Relaxed structures: Fm-3m SrS(100) on P4/nmm LaCuOS(001)

4 cells of SrS(100) on 5 of LaCuOS(001), with [01-1] along [120]; the film is strained by +4.0% and +4.0% in the plane and −1.3% along its normal. The learned potential PET-MAD placed the film on the substrate, for up to three pairs of terminations. DFT then relaxed up to 6 Å on each side of the interface, with the rest of the substrate held and the rest of the film rigid, and the same atoms of each slab alone.

The interface (30 Cu, 30 La, 30 O, 54 S and 24 Sr atoms), relaxed in r2SCAN+rVV10:
168
Lattice="3.9645 7.929 0 -7.929 3.9645 0 0 0 56" pbc="T T F"
Cu -3.971 3.955 7.211
Cu -0.006 3.955 7.211
Cu -3.971 7.919 7.211
Cu -0.006 7.919 7.211
Cu 3.958 7.919 7.211
S 0.002 1.972 7.995
S -3.963 5.936 7.995
S 0.002 5.936 7.995
S -3.963 9.901 7.995
S 0.002 9.901 7.995
La -5.944 3.966 9.747
La -1.98 3.966 9.747
La -5.944 7.93 9.747
La -1.98 7.93 9.747
La 1.984 7.93 9.747
O -1.981 1.983 11.005
O -7.927 3.965 10.986
O -3.962 3.965 10.986
O 0.003 3.965 10.986
O -5.945 5.948 11.005
O -1.981 5.948 11.005
O 1.984 5.948 11.005
O -3.962 7.929 10.986
O 0.003 7.929 10.986
O -1.981 9.912 11.005
La -3.963 1.982 12.265
La 0.002 1.982 12.265
La -3.963 5.947 12.265
La 0.002 5.947 12.265
La -3.963 9.911 12.265
S -5.947 3.965 13.858
S -1.982 3.965 13.858
S 1.982 3.965 13.858
S -1.982 7.929 13.858
S 1.982 7.929 13.858
Cu 0 0 15.206
Cu -1.982 1.982 15.206
Cu -3.965 3.965 15.206
Cu 0 3.965 15.206
Cu -5.947 5.947 15.206
Cu -1.982 5.947 15.206
Cu 1.982 5.947 15.206
Cu -3.965 7.929 15.206
Cu 0 7.929 15.206
Cu -1.982 9.911 15.206
S -3.964 1.982 16.554
S 0 1.982 16.554
S -3.965 5.947 16.554
S 0 5.947 16.554
S -3.965 9.911 16.554
La -5.947 3.965 18.172
La -1.982 3.965 18.172
La 1.982 3.965 18.172
La -1.982 7.929 18.172
La 1.982 7.929 18.172
O 0 0 19.438
O -1.982 1.982 19.438
O -3.965 3.965 19.438
O 0 3.965 19.438
O -5.947 5.947 19.438
O -1.982 5.947 19.438
O 1.982 5.947 19.438
O -3.965 7.929 19.438
O 0 7.929 19.438
O -1.982 9.911 19.438
La -3.964 1.982 20.704
La 0 1.982 20.704
La -3.965 5.947 20.704
La 0 5.947 20.704
La -3.965 9.911 20.704
S -5.947 3.965 22.323
S -1.982 3.965 22.323
S 1.982 3.965 22.323
S -1.982 7.929 22.323
S 1.982 7.929 22.323
Cu 0 0 23.67
Cu -1.982 1.982 23.67
Cu -3.965 3.965 23.67
Cu 0 3.965 23.67
Cu -5.947 5.947 23.67
Cu -1.982 5.947 23.67
Cu 1.982 5.947 23.67
Cu -3.965 7.929 23.67
Cu 0 7.929 23.67
Cu -1.982 9.911 23.67
S -3.964 1.982 25.018
S 0 1.982 25.018
S -3.965 5.947 25.018
S 0 5.947 25.018
S -3.965 9.911 25.018
La -5.951 3.976 26.603
La -1.978 3.986 26.619
La -2.003 7.903 26.637
La 1.989 7.903 26.624
La -5.928 7.941 26.655
O -1.992 9.909 27.85
O -1.981 1.979 27.871
O -3.962 3.98 27.861
O -0.001 3.973 27.882
O -5.95 5.946 27.882
O -1.987 5.949 27.946
O -0.002 7.907 27.875
O -3.965 11.881 27.892
O 1.995 5.941 27.957
O -3.963 7.93 27.956
La -0.007 1.987 29.126
La -0.018 9.907 29.067
La -3.993 5.927 29.209
La 0.006 5.937 29.188
La -3.919 9.931 29.204
S -5.849 3.951 30.765
S -6.11 7.585 30.929
S -1.903 4.131 30.972
S 1.959 7.781 31.034
S -1.925 8.287 31.002
Cu -2.261 2.02 31.789
Cu 2.02 5.639 31.897
Cu -1.826 6.217 31.898
Cu -0.856 10.256 31.94
Cu -6.758 5.656 32.004
S -3.613 2.618 33.839
Sr -0.475 3.826 33.804
Sr -4.488 5.612 33.87
Sr -2.783 9.576 33.902
S 0.4 0.918 33.973
Sr 1.291 7.737 34.009
S 2.334 4.935 34.073
S -1.63 6.615 34.116
Sr 0.382 0.803 36.897
Sr -3.589 2.74 36.9
S -0.627 3.74 36.893
Sr 2.338 4.745 36.948
S -4.575 5.707 36.873
S -2.601 9.693 36.89
Sr -1.615 6.692 36.966
S 1.361 7.74 36.954
S 0.372 0.773 39.889
S -3.593 2.756 39.889
Sr -0.619 3.747 39.889
S 2.354 4.738 39.889
Sr -4.584 5.729 39.889
S -1.61 6.72 39.889
Sr 1.363 7.711 39.889
Sr -2.602 9.694 39.889
Sr 0.372 0.773 42.862
Sr -3.593 2.756 42.862
S -0.619 3.747 42.862
Sr 2.354 4.738 42.862
S -4.584 5.729 42.862
Sr -1.61 6.72 42.862
S 1.363 7.711 42.862
S -2.602 9.694 42.862
S 0.37 0.774 45.838
S -3.595 2.756 45.838
Sr -0.613 3.751 45.847
S 2.352 4.738 45.838
Sr -4.578 5.734 45.847
S -1.613 6.721 45.838
Sr 1.369 7.716 45.847
Sr -2.596 9.698 45.847
Sr 0.37 0.773 48.747
Sr -3.595 2.755 48.747
Sr 2.352 4.737 48.747
Sr -1.612 6.72 48.747
S -0.621 3.745 48.801
S -4.586 5.728 48.801
S 1.361 7.71 48.801
S -2.603 9.692 48.801

The strained slab of Fm-3m SrS(100) alone (24 S and 24 Sr atoms), relaxed in r2SCAN+rVV10:
48
Lattice="3.9645 7.929 0 -7.929 3.9645 0 0 0 28" pbc="T T F"
S 0.38 0.766 6.574
S -3.586 2.749 6.573
Sr -0.611 3.737 6.63
S 2.361 4.731 6.574
Sr -4.577 5.72 6.628
S -1.602 6.714 6.572
Sr 1.363 7.704 6.63
Sr -2.599 9.69 6.63
Sr 0.379 0.768 9.525
Sr -3.587 2.751 9.525
S -0.612 3.741 9.541
Sr 2.365 4.731 9.526
S -4.575 5.722 9.539
Sr -1.6 6.713 9.526
S 1.369 7.705 9.54
S -2.594 9.688 9.542
S 0.381 0.767 12.515
S -3.584 2.749 12.515
Sr -0.61 3.74 12.515
S 2.363 4.731 12.515
Sr -4.575 5.722 12.515
S -1.602 6.713 12.515
Sr 1.372 7.705 12.515
Sr -2.593 9.687 12.515
Sr 0.381 0.767 15.489
Sr -3.584 2.749 15.489
S -0.61 3.74 15.489
Sr 2.363 4.731 15.489
S -4.575 5.722 15.489
Sr -1.602 6.713 15.489
S 1.372 7.705 15.489
S -2.593 9.687 15.489
S 0.379 0.767 18.464
S -3.586 2.749 18.464
Sr -0.604 3.745 18.474
S 2.361 4.731 18.464
Sr -4.569 5.727 18.474
S -1.604 6.714 18.464
Sr 1.378 7.709 18.474
Sr -2.587 9.691 18.474
Sr 0.379 0.766 21.373
Sr -3.586 2.748 21.373
S -0.612 3.739 21.428
Sr 2.361 4.731 21.373
S -4.577 5.721 21.428
Sr -1.603 6.713 21.373
S 1.37 7.703 21.428
S -2.594 9.685 21.428
